Relaxed structures: P4/mmm TiAlN2(001) [rock salt (100)] on P21/c MoO2(010)

10 cells of TiAlN2(001) on 3 of MoO2(010), with [010] along [001]; the film is strained by −1.8% and −3.7% in the plane and +2.5% along its normal. The learned potential PET-MAD placed the film on the substrate, for up to three pairs of terminations. DFT then relaxed up to 6 Å on each side of the interface, with the rest of the substrate held and the rest of the film rigid, and the same atoms of each slab alone.

The strained slab of P4/mmm TiAlN2(001) [rock salt (100)] alone (30 Al, 60 N and 30 Ti atoms), relaxed in r2SCAN+rVV10:
120
Lattice="2.8352 4.8711 0 -13.7662 4.8711 0 0 0 24" pbc="T T F"
N -1.767 1.06 6.618
N -4.236 2.522 6.618
N -0.349 3.496 6.618
N -6.706 3.983 6.618
N -2.819 4.957 6.618
N -9.176 5.444 6.618
N -5.289 6.419 6.618
N -11.646 6.906 6.618
N -7.758 7.88 6.618
N -10.228 9.341 6.618
Ti 0.177 1.547 6.686
Ti -2.293 3.009 6.686
Ti -8.65 3.496 6.686
Ti 1.595 3.983 6.686
Ti -4.762 4.47 6.686
Ti -11.119 4.957 6.686
Ti -0.875 5.444 6.686
Ti -7.232 5.931 6.686
Ti -3.345 6.906 6.686
Ti -9.702 7.393 6.686
N 0.177 1.547 8.746
N -2.293 3.009 8.746
N -8.65 3.496 8.746
N 1.595 3.983 8.746
N -4.762 4.47 8.746
N -11.119 4.957 8.746
N -0.875 5.445 8.746
N -7.232 5.932 8.746
N -3.345 6.906 8.746
N -9.702 7.393 8.746
Al -1.767 1.06 8.763
Al -4.236 2.522 8.763
Al -0.349 3.496 8.763
Al -6.706 3.983 8.763
Al -2.819 4.957 8.763
Al -9.176 5.444 8.763
Al -5.289 6.419 8.763
Al -11.646 6.906 8.763
Al -7.758 7.88 8.763
Al -10.228 9.341 8.763
N -1.767 1.06 10.879
Ti 0.177 1.548 10.887
N -4.236 2.522 10.879
Ti -2.293 3.009 10.887
Ti -8.65 3.496 10.887
N -0.349 3.496 10.879
N -6.706 3.983 10.879
Ti 1.595 3.983 10.887
Ti -4.762 4.47 10.887
Ti -11.119 4.957 10.887
N -2.819 4.957 10.879
N -9.176 5.444 10.879
Ti -0.875 5.444 10.887
Ti -7.232 5.931 10.887
N -5.288 6.419 10.879
N -11.646 6.906 10.879
Ti -3.345 6.906 10.887
Ti -9.702 7.393 10.887
N -7.758 7.88 10.879
N -10.228 9.341 10.879
Al -1.767 1.06 13.017
N 0.177 1.547 13.017
Al -4.236 2.522 13.017
N -2.293 3.009 13.017
N -8.65 3.496 13.017
Al -0.349 3.496 13.017
Al -6.706 3.983 13.017
N 1.595 3.983 13.017
N -4.762 4.47 13.017
N -11.119 4.957 13.017
Al -2.819 4.957 13.017
Al -9.176 5.444 13.017
N -0.875 5.444 13.017
N -7.232 5.931 13.017
Al -5.288 6.418 13.017
Al -11.645 6.906 13.017
N -3.345 6.906 13.017
N -9.702 7.393 13.017
Al -7.758 7.88 13.017
Al -10.228 9.341 13.017
N -1.766 1.06 15.145
Ti 0.179 1.547 15.146
N -4.235 2.521 15.145
Ti -2.291 3.008 15.146
Ti -8.648 3.495 15.146
N -0.348 3.495 15.145
N -6.705 3.982 15.145
Ti 1.596 3.982 15.146
Ti -4.761 4.469 15.146
Ti -11.118 4.956 15.146
N -2.818 4.957 15.145
N -9.175 5.444 15.145
Ti -0.874 5.443 15.146
Ti -7.231 5.931 15.146
N -5.287 6.418 15.145
N -11.645 6.905 15.145
Ti -3.343 6.905 15.146
Ti -9.7 7.392 15.146
N -7.757 7.879 15.145
N -10.227 9.341 15.145
Al -1.766 1.063 17.269
Al -4.236 2.525 17.269
Al -0.349 3.499 17.269
Al -6.706 3.986 17.269
Al -2.818 4.96 17.269
Al -9.175 5.447 17.269
Al -5.288 6.421 17.269
Al -11.645 6.909 17.269
Al -7.758 7.883 17.269
Al -10.227 9.344 17.269
N 0.174 1.549 17.353
N -2.296 3.011 17.353
N -8.653 3.498 17.353
N 1.592 3.985 17.353
N -4.765 4.472 17.353
N -11.122 4.959 17.353
N -0.878 5.446 17.353
N -7.235 5.933 17.353
N -3.348 6.908 17.353
N -9.705 7.395 17.353

The interface (30 Al, 30 Mo, 60 N, 60 O and 30 Ti atoms), relaxed in r2SCAN+rVV10:
210
Lattice="2.8352 4.8711 0 -13.7662 4.8711 0 0 0 38.4" pbc="T T F"
O -13.605 4.881 6.628
O -8.071 4.881 6.628
O -2.537 4.881 6.628
O -6.389 2.703 6.922
O -0.855 2.703 6.922
O -9.087 7.574 6.922
Mo -0.628 1.095 7.974
Mo -8.861 5.966 7.974
Mo -3.327 5.966 7.974
Mo -7.501 3.765 8.071
Mo -1.967 3.765 8.071
Mo -10.199 8.637 8.071
O -2.299 1.939 8.84
O -10.531 6.81 8.84
O -4.997 6.81 8.84
O -9.241 4.236 8.905
O -3.707 4.236 8.905
O 1.826 4.236 8.905
O -5.081 1.832 9.297
O 0.453 1.832 9.297
O -7.78 6.703 9.297
O -11.867 4.432 9.368
O -6.333 4.432 9.368
O -0.8 4.432 9.368
Mo -3.473 1.383 10.39
Mo -11.706 6.254 10.39
Mo -6.172 6.254 10.39
Mo -4.78 3.479 10.451
Mo 0.754 3.479 10.451
Mo -7.478 8.35 10.451
O -10.13 5.311 11.332
O -4.597 5.311 11.332
O 0.937 5.311 11.332
O -3.148 3.035 11.445
O -11.38 7.906 11.445
O -5.846 7.906 11.445
O -6.026 2.874 11.838
O -0.492 2.874 11.838
O -12.81 5.456 11.751
O -7.276 5.456 11.751
O -1.742 5.456 11.751
O -8.725 7.745 11.838
Mo -0.669 1.039 12.793
Mo -8.901 5.91 12.793
Mo -3.368 5.91 12.793
Mo -7.563 3.832 12.869
Mo -2.03 3.832 12.869
Mo -10.262 8.703 12.869
O -2.194 2.002 13.788
O -10.429 6.864 13.789
O -4.903 6.859 13.812
O -9.2 4.27 13.919
O -3.653 4.288 13.927
O 1.87 4.274 13.877
O 0.48 1.809 14.168
O -5.078 1.857 14.184
O -7.776 6.699 14.216
O -11.864 4.413 14.326
O -6.327 4.431 14.335
O -0.784 4.451 14.267
Mo -3.447 1.414 15.184
Mo 0.756 3.457 15.219
Mo -11.659 6.257 15.195
Mo -6.146 6.258 15.239
Mo -4.772 3.475 15.32
Mo -7.484 8.336 15.315
O 0.903 5.303 16.188
O -10.141 5.296 16.318
O -11.426 7.904 16.326
O -3.126 3.013 16.385
O -4.602 5.27 16.382
O -5.859 7.886 16.401
O -0.468 2.87 16.611
O -1.74 5.461 16.617
O -12.819 5.497 16.679
O -7.3 5.487 16.719
O -6.001 2.837 16.781
O -8.737 7.767 16.828
Mo -0.728 1.039 17.52
Mo -7.645 3.826 17.718
Mo -1.942 3.813 17.651
Mo -8.971 5.908 17.666
Mo -3.348 5.878 17.652
Mo -10.426 8.704 17.673
O 1.463 4.41 18.749
O -3.399 4.056 18.949
O -9.266 4.246 18.906
O -0.994 2.301 18.97
O -4.155 7.199 19.005
O -10.086 7.252 18.97
Al 1.013 4.44 20.503
Al -0.594 2.12 20.733
Al -3.104 3.611 20.67
Al -9.372 4.017 20.683
Al -10.342 7.735 20.702
Al -6.895 2.527 20.79
N -1.024 4.085 21.049
N 0.014 0.121 21.081
N -2.522 1.651 21.1
N 1.437 2.517 21.056
N -7.391 4.505 21.123
N -8.472 8.365 21.123
N -4.972 3.051 21.163
Al -5.481 4.993 21.217
Al -11.838 5.431 21.178
N -3.537 5.502 21.225
N -9.869 5.886 21.229
Al -1.574 5.986 21.189
Al -7.924 6.429 21.24
N -6.017 6.938 21.162
Ti -0.035 0.106 23.136
Ti -2.447 1.596 23.129
Ti 1.409 2.58 23.147
Ti -1.036 4.006 23.137
N -11.849 5.48 23.25
N -0.523 2.07 23.321
Ti -4.938 3.044 23.259
Ti -7.429 4.469 23.267
N -5.472 4.994 23.298
Ti -3.518 5.478 23.262
Ti -9.891 5.948 23.265
N -1.562 5.963 23.262
N -7.939 6.444 23.293
Ti -5.983 6.974 23.259
Ti -8.473 8.395 23.258
N -6.878 2.551 23.422
N -2.979 3.529 23.418
N -9.367 4.013 23.443
N 0.884 4.511 23.382
N -10.422 7.912 23.399
N 0 0.129 25.446
Al -0.529 2.07 25.382
N 1.408 2.547 25.444
Al -6.879 2.552 25.431
Al -2.976 3.52 25.405
Al -9.364 4.017 25.434
N -1.047 4.023 25.447
Al 0.889 4.508 25.387
Al -5.463 4.99 25.426
Al -11.848 5.488 25.412
Al -1.557 5.956 25.409
Al -7.943 6.452 25.426
Al -10.429 7.924 25.401
N -2.47 1.579 25.451
N -4.936 3.041 25.458
N -7.405 4.514 25.46
N -3.516 5.479 25.463
N -9.891 5.966 25.462
N -6.001 6.927 25.463
N -8.475 8.401 25.455
Ti -0.002 0.121 27.583
Ti -2.472 1.583 27.583
N -0.528 2.07 27.583
N -6.885 2.557 27.583
Ti 1.416 2.557 27.583
Ti -4.941 3.044 27.583
N -2.998 3.531 27.583
N -9.355 4.018 27.583
Ti -1.054 4.018 27.583
Ti -7.411 4.505 27.583
N 0.89 4.505 27.583
N -5.468 4.992 27.583
N -11.825 5.479 27.583
Ti -3.524 5.479 27.583
Ti -9.881 5.966 27.583
N -1.58 5.966 27.583
N -7.937 6.454 27.583
Ti -5.994 6.941 27.583
N -10.407 7.915 27.583
Ti -8.463 8.402 27.583
N -0.003 0.123 29.702
N -2.473 1.584 29.702
Al -0.528 2.071 29.7
Al -6.885 2.558 29.7
N 1.414 2.558 29.702
N -4.943 3.045 29.702
Al -2.998 3.533 29.7
Al -9.354 4.02 29.7
N -1.055 4.02 29.702
N -7.412 4.507 29.702
Al 0.89 4.507 29.7
Al -5.467 4.994 29.7
Al -11.824 5.481 29.7
N -3.525 5.481 29.702
N -9.882 5.968 29.702
Al -1.58 5.968 29.7
Al -7.937 6.455 29.7
N -5.995 6.942 29.702
Al -10.407 7.917 29.7
N -8.464 8.404 29.702
Ti -0.003 0.122 31.746
Ti -2.473 1.583 31.746
Ti 1.415 2.557 31.746
Ti -4.942 3.045 31.746
Ti -1.055 4.019 31.746
Ti -7.412 4.506 31.746
Ti -3.525 5.48 31.746
Ti -9.882 5.967 31.746
Ti -5.995 6.941 31.746
Ti -8.464 8.403 31.746
N -0.529 2.071 31.822
N -6.886 2.558 31.822
N -2.998 3.532 31.822
N -9.355 4.019 31.822
N 0.889 4.506 31.822
N -5.468 4.993 31.822
N -11.825 5.48 31.822
N -1.581 5.968 31.822
N -7.938 6.455 31.822
N -10.408 7.916 31.822

The strained slab of P4/mmm TiAlN2(001) [rock salt (100)] alone (30 Al, 60 N and 30 Ti atoms), relaxed in r2SCAN+rVV10:
120
Lattice="2.8352 4.8711 0 -13.7662 4.8711 0 0 0 24" pbc="T T F"
N 0.017 0.144 6.627
N -2.453 1.606 6.627
N 1.435 2.58 6.627
N -4.922 3.067 6.627
N -1.035 4.041 6.627
N -7.392 4.528 6.627
N -3.505 5.502 6.627
N -9.862 5.989 6.627
N -5.975 6.964 6.627
N -8.444 8.425 6.627
Al -0.509 2.093 6.727
Al -6.866 2.58 6.727
Al -2.979 3.554 6.727
Al -9.336 4.041 6.727
Al 0.909 4.528 6.727
Al -5.448 5.015 6.727
Al -11.806 5.502 6.727
Al -1.561 5.99 6.727
Al -7.918 6.477 6.727
Al -10.388 7.938 6.727
Ti 0.017 0.144 8.829
Ti -2.453 1.605 8.829
N -0.509 2.092 8.824
N -6.866 2.579 8.825
Ti 1.435 2.58 8.829
Ti -4.922 3.067 8.829
N -2.979 3.554 8.824
N -9.336 4.041 8.824
Ti -1.035 4.041 8.829
Ti -7.392 4.528 8.829
N 0.909 4.528 8.825
N -5.448 5.015 8.824
N -11.805 5.502 8.824
Ti -3.505 5.502 8.829
Ti -9.862 5.989 8.829
N -1.561 5.989 8.825
N -7.918 6.476 8.824
Ti -5.974 6.963 8.829
N -10.388 7.938 8.825
Ti -8.444 8.425 8.829
N 0.017 0.144 10.976
N -2.452 1.605 10.976
Al -0.509 2.092 10.964
Al -6.866 2.579 10.964
N 1.435 2.579 10.976
N -4.922 3.066 10.976
Al -2.978 3.554 10.964
Al -9.335 4.041 10.964
N -1.035 4.041 10.976
N -7.392 4.528 10.976
Al 0.909 4.528 10.964
Al -5.448 5.015 10.964
Al -11.805 5.502 10.964
N -3.505 5.502 10.976
N -9.862 5.989 10.976
Al -1.561 5.989 10.964
Al -7.918 6.476 10.964
N -5.974 6.963 10.976
Al -10.388 7.938 10.964
N -8.444 8.425 10.976
Ti 0.017 0.143 13.108
Ti -2.452 1.605 13.108
N -0.509 2.092 13.108
N -6.866 2.579 13.108
Ti 1.435 2.579 13.108
Ti -4.922 3.066 13.108
N -2.978 3.553 13.108
N -9.335 4.04 13.108
Ti -1.035 4.04 13.108
Ti -7.392 4.527 13.108
N 0.909 4.527 13.108
N -5.448 5.015 13.108
N -11.805 5.502 13.108
Ti -3.504 5.502 13.108
Ti -9.862 5.989 13.108
N -1.561 5.989 13.108
N -7.918 6.476 13.108
Ti -5.974 6.963 13.108
N -10.388 7.937 13.108
Ti -8.444 8.424 13.108
N 0.016 0.145 15.226
N -2.454 1.606 15.226
Al -0.508 2.093 15.224
Al -6.866 2.581 15.224
N 1.434 2.581 15.226
N -4.923 3.068 15.226
Al -2.978 3.555 15.224
Al -9.335 4.042 15.224
N -1.036 4.042 15.226
N -7.393 4.529 15.226
Al 0.909 4.529 15.224
Al -5.448 5.016 15.224
Al -11.805 5.503 15.224
N -3.506 5.503 15.226
N -9.863 5.99 15.226
Al -1.561 5.99 15.224
Al -7.918 6.477 15.224
N -5.975 6.965 15.226
Al -10.387 7.939 15.224
N -8.445 8.426 15.226
Ti 0.016 0.144 17.271
Ti -2.453 1.605 17.271
N -0.509 2.093 17.347
N -6.866 2.58 17.347
Ti 1.434 2.58 17.271
Ti -4.923 3.067 17.271
N -2.979 3.554 17.347
N -9.336 4.041 17.347
Ti -1.036 4.041 17.271
Ti -7.393 4.528 17.271
N 0.908 4.528 17.347
N -5.449 5.016 17.347
N -11.806 5.503 17.347
Ti -3.506 5.502 17.271
Ti -9.863 5.989 17.271
N -1.562 5.99 17.347
N -7.919 6.477 17.347
Ti -5.975 6.964 17.271
N -10.388 7.938 17.347
Ti -8.445 8.425 17.271
